Relaxed surfaces of CuGeAsTe (R3m)

Miller indices refer to the conventional cell with roughly a = 4.1 Å, c = 20.0 Å. A slab's termination, or an adsorbate's site, needn't be the most stable one. Unless it was free, the lattice is the bulk crystal's, which may come from another functional.

A (0001) slab (2 As, 2 Cu, 2 Ge and 2 Te atoms), relaxed in r2SCAN with the first 4 atoms held:
8
Lattice="4.1123 0 0 -2.0561 3.5613 0 0 0 25.3236" pbc="T T F"
Cu 0 0 6.469
Te 2.056 1.187 6.606
Ge 2.056 1.187 9.279
As 0 2.374 10.239
Cu 0 2.374 12.591
Te 0 0 13.357
Ge 0 0 15.986
As 2.056 1.187 16.984

A (0001) slab with CO2H added as an adsorbate (6 As, 1 C, 6 Cu, 6 Ge, 1 H, 2 O and 6 Te atoms), relaxed in r2SCAN with the first 12 atoms held:
28
Lattice="0 7.1227 0 -6.1684 3.5613 0 0 0 25.3236" pbc="T T F"
As -2.056 1.187 5.827
As -4.112 4.748 5.827
As 0 4.748 5.827
Ge 0 0 6.826
Ge -2.056 3.561 6.826
Ge -4.112 7.123 6.826
Te 0 0 9.452
Te -2.056 3.561 9.452
Te -4.112 7.123 9.452
Cu -4.112 2.374 10.239
Cu 0 2.374 10.239
Cu -2.056 5.936 10.239
As -4.108 2.392 12.573
As -2.11 5.899 12.598
As -6.12 5.867 12.656
Ge -0.006 4.749 13.479
Ge -2.096 8.308 13.551
Ge -4.071 4.647 13.927
Cu -2.824 5.089 16.017
Te -2.326 1.551 16.136
Te -0.2 5.093 16.054
Cu -4.352 3.194 16.175
Cu -4.279 7.138 16.621
Te -4.561 5.042 18.014
H -2.414 6.656 19.001
C -2.611 4.767 19.069
O -2.216 3.684 19.367
O -1.95 5.891 19.372

A (0001) slab with CO2H added as an adsorbate (6 As, 1 C, 6 Cu, 6 Ge, 1 H, 2 O and 6 Te atoms), relaxed in r2SCAN with the first 12 atoms held:
28
Lattice="0 7.1227 0 -6.1684 3.5613 0 0 0 25.3236" pbc="T T F"
As -2.056 1.187 5.827
As -4.112 4.748 5.827
As 0 4.748 5.827
Ge 0 0 6.826
Ge -2.056 3.561 6.826
Ge -4.112 7.123 6.826
Te 0 0 9.452
Te -2.056 3.561 9.452
Te -4.112 7.123 9.452
Cu -4.112 2.374 10.239
Cu 0 2.374 10.239
Cu -2.056 5.936 10.239
As -4.119 2.432 12.577
As -2.111 5.911 12.578
As -6.089 5.891 12.675
Ge -0.021 4.783 13.492
Ge -2.094 8.311 13.488
Ge -3.974 4.666 13.923
Cu -2.825 4.018 16.003
Te -2.407 1.476 16.094
Te -0.417 4.912 16.102
Cu -0.342 0.211 16.723
Cu -4.454 7.287 16.67
Te -4.509 4.974 17.617
C -3.969 4.755 19.731
O -2.993 5.628 20.025
O -4.451 3.971 20.491
H -2.756 5.491 20.958

A (0001) slab (6 As, 6 Cu, 6 Ge and 6 Te atoms), relaxed in r2SCAN with the first 12 atoms held:
24
Lattice="0 7.1227 0 -6.1684 3.5613 0 0 0 25.3236" pbc="T T F"
As -2.056 1.187 5.827
As -4.112 4.748 5.827
As 0 4.748 5.827
Ge 0 0 6.826
Ge -2.056 3.561 6.826
Ge -4.112 7.123 6.826
Te 0 0 9.452
Te -2.056 3.561 9.452
Te -4.112 7.123 9.452
Cu -4.112 2.374 10.239
Cu 0 2.374 10.239
Cu -2.056 5.936 10.239
As -4.107 2.439 12.601
As -2.063 5.954 12.554
As -6.098 5.899 12.669
Ge -0.019 4.769 13.496
Ge -2.109 8.312 13.546
Ge -3.952 4.769 13.863
Cu -3.094 4.723 16.109
Te -0.437 4.735 16.08
Te -2.586 8.184 16.123
Cu -4.629 6.661 16.429
Cu -4.52 2.689 16.541
Te -4.786 4.701 17.978

A (0001) slab with CO2H added as an adsorbate (6 As, 1 C, 6 Cu, 6 Ge, 1 H, 2 O and 6 Te atoms), relaxed in r2SCAN with the first 12 atoms held:
28
Lattice="0 7.1227 0 -6.1684 3.5613 0 0 0 25.3236" pbc="T T F"
As -2.056 1.187 5.827
As -4.112 4.748 5.827
As 0 4.748 5.827
Ge 0 0 6.826
Ge -2.056 3.561 6.826
Ge -4.112 7.123 6.826
Te 0 0 9.452
Te -2.056 3.561 9.452
Te -4.112 7.123 9.452
Cu -4.112 2.374 10.239
Cu 0 2.374 10.239
Cu -2.056 5.936 10.239
As -0.028 2.391 12.575
As -2.028 5.952 12.575
As -4.112 9.448 12.607
Ge -4.112 4.752 13.409
Ge -2.027 1.179 13.632
Ge -0.029 4.741 13.632
Te -4.113 4.769 15.957
Te -1.938 1.19 16.289
Te -0.117 4.752 16.289
Cu -4.112 7.19 16.277
Cu -6.005 3.565 17.032
Cu -2.219 3.565 17.028
O -2.97 3.501 18.849
O -5.248 3.499 18.851
C -4.109 3.481 19.383
H -4.107 3.443 20.485

A (0001) slab with CO2H added as an adsorbate (6 As, 1 C, 6 Cu, 6 Ge, 1 H, 2 O and 6 Te atoms), relaxed in r2SCAN with the first 12 atoms held:
28
Lattice="0 7.1227 0 -6.1684 3.5613 0 0 0 25.3236" pbc="T T F"
As -2.056 1.187 5.827
As -4.112 4.748 5.827
As 0 4.748 5.827
Ge 0 0 6.826
Ge -2.056 3.561 6.826
Ge -4.112 7.123 6.826
Te 0 0 9.452
Te -2.056 3.561 9.452
Te -4.112 7.123 9.452
Cu -4.112 2.374 10.239
Cu 0 2.374 10.239
Cu -2.056 5.936 10.239
As -4.104 2.392 12.589
As -6.148 5.934 12.589
As -2.084 5.919 12.583
Ge -0.006 4.768 13.532
Ge -2.042 8.295 13.532
Ge -4.126 4.74 13.654
Te -0.041 4.807 16.169
Te -2.026 8.245 16.169
Cu -2.096 3.538 16.332
Te -4.226 4.683 16.316
Cu -4.152 7.1 16.332
Cu -0.086 7.073 17.162
O -4.1 4.756 18.93
O -6.052 3.629 19.066
C -5.034 4.216 19.549
H -4.998 4.237 20.652

A (0001) slab (6 As, 6 Cu, 6 Ge and 6 Te atoms), relaxed in r2SCAN with the first 12 atoms held:
24
Lattice="0 7.1227 0 -6.1684 3.5613 0 0 0 25.3236" pbc="T T F"
As -2.056 1.187 5.827
As -4.112 4.748 5.827
As 0 4.748 5.827
Ge 0 0 6.826
Ge -2.056 3.561 6.826
Ge -4.112 7.123 6.826
Te 0 0 9.452
Te -2.056 3.561 9.452
Te -4.112 7.123 9.452
Cu -4.112 2.374 10.239
Cu 0 2.374 10.239
Cu -2.056 5.936 10.239
As -4.112 2.375 12.58
As -6.167 5.939 12.58
As -2.057 5.939 12.58
Ge -2.055 1.19 13.52
Ge -4.112 4.749 13.516
Ge -0.001 4.752 13.52
Te -2.056 1.187 16.188
Te -4.112 4.748 16.181
Te 0 4.748 16.188
Cu -6.168 3.561 16.338
Cu -2.057 3.561 16.337
Cu -4.112 7.122 16.332

A (0001) slab with CO2H added as an adsorbate (6 As, 1 C, 6 Cu, 6 Ge, 1 H, 2 O and 6 Te atoms), relaxed in r2SCAN with the first 12 atoms held:
28
Lattice="0 7.1227 0 -6.1684 3.5613 0 0 0 25.3236" pbc="T T F"
As -2.056 1.187 5.827
As -4.112 4.748 5.827
As 0 4.748 5.827
Ge 0 0 6.826
Ge -2.056 3.561 6.826
Ge -4.112 7.123 6.826
Te 0 0 9.452
Te -2.056 3.561 9.452
Te -4.112 7.123 9.452
Cu -4.112 2.374 10.239
Cu 0 2.374 10.239
Cu -2.056 5.936 10.239
As -4.091 2.376 12.592
As -0.004 2.37 12.582
As -2.053 5.942 12.582
Ge -6.156 8.323 13.534
Ge -4.116 4.747 13.566
Ge -2.047 8.303 13.6
Te -0.048 4.915 16.119
Te -4.32 4.781 16.176
Te -1.913 8.197 16.22
Cu -2.105 3.573 16.251
Cu -4.142 7.144 16.9
Cu -4.075 2.456 17.12
O -4.23 7.107 18.894
O -4.211 9.353 19.06
C -4.261 8.187 19.533
H -4.339 8.111 20.627

A (0001) slab with CO2H added as an adsorbate (6 As, 1 C, 6 Cu, 6 Ge, 1 H, 2 O and 6 Te atoms), relaxed in r2SCAN with the first 12 atoms held:
28
Lattice="0 7.1227 0 -6.1684 3.5613 0 0 0 25.3236" pbc="T T F"
As -2.056 1.187 5.827
As -4.112 4.748 5.827
As 0 4.748 5.827
Ge 0 0 6.826
Ge -2.056 3.561 6.826
Ge -4.112 7.123 6.826
Te 0 0 9.452
Te -2.056 3.561 9.452
Te -4.112 7.123 9.452
Cu -4.112 2.374 10.239
Cu 0 2.374 10.239
Cu -2.056 5.936 10.239
As -0.017 2.36 12.583
As -2.054 5.956 12.583
As -4.061 9.466 12.602
Ge -4.121 4.733 13.525
Ge -6.161 8.323 13.525
Ge -2.025 8.291 13.701
Te -4.381 4.754 16.135
Te -0.142 4.973 16.135
Cu -2.165 3.578 16.297
Cu -4.184 7.203 16.296
Te -1.904 8.219 16.39
Cu -4.129 9.502 17.119
O -3.971 2.292 19.04
O -2.017 8.278 18.977
C -2.969 8.833 19.558
H -2.96 8.83 20.662

A (0001) slab (6 As, 6 Cu, 6 Ge and 6 Te atoms), relaxed in r2SCAN with the first 12 atoms held:
24
Lattice="0 7.1227 0 -6.1684 3.5613 0 0 0 25.3236" pbc="T T F"
As -2.056 1.187 5.827
As -4.112 4.748 5.827
As 0 4.748 5.827
Ge 0 0 6.826
Ge -2.056 3.561 6.826
Ge -4.112 7.123 6.826
Te 0 0 9.452
Te -2.056 3.561 9.452
Te -4.112 7.123 9.452
Cu -4.112 2.374 10.239
Cu 0 2.374 10.239
Cu -2.056 5.936 10.239
As -4.085 2.36 12.592
As -0.002 2.373 12.57
As -2.057 5.935 12.57
Ge -4.117 4.746 13.492
Ge 0 4.753 13.489
Ge -2.029 8.293 13.585
Te -4.387 4.782 16.123
Te -0.166 4.96 16.116
Cu -2.147 3.58 16.282
Cu -4.173 7.186 16.301
Te -1.87 8.201 16.288
Cu -4.099 9.486 16.607
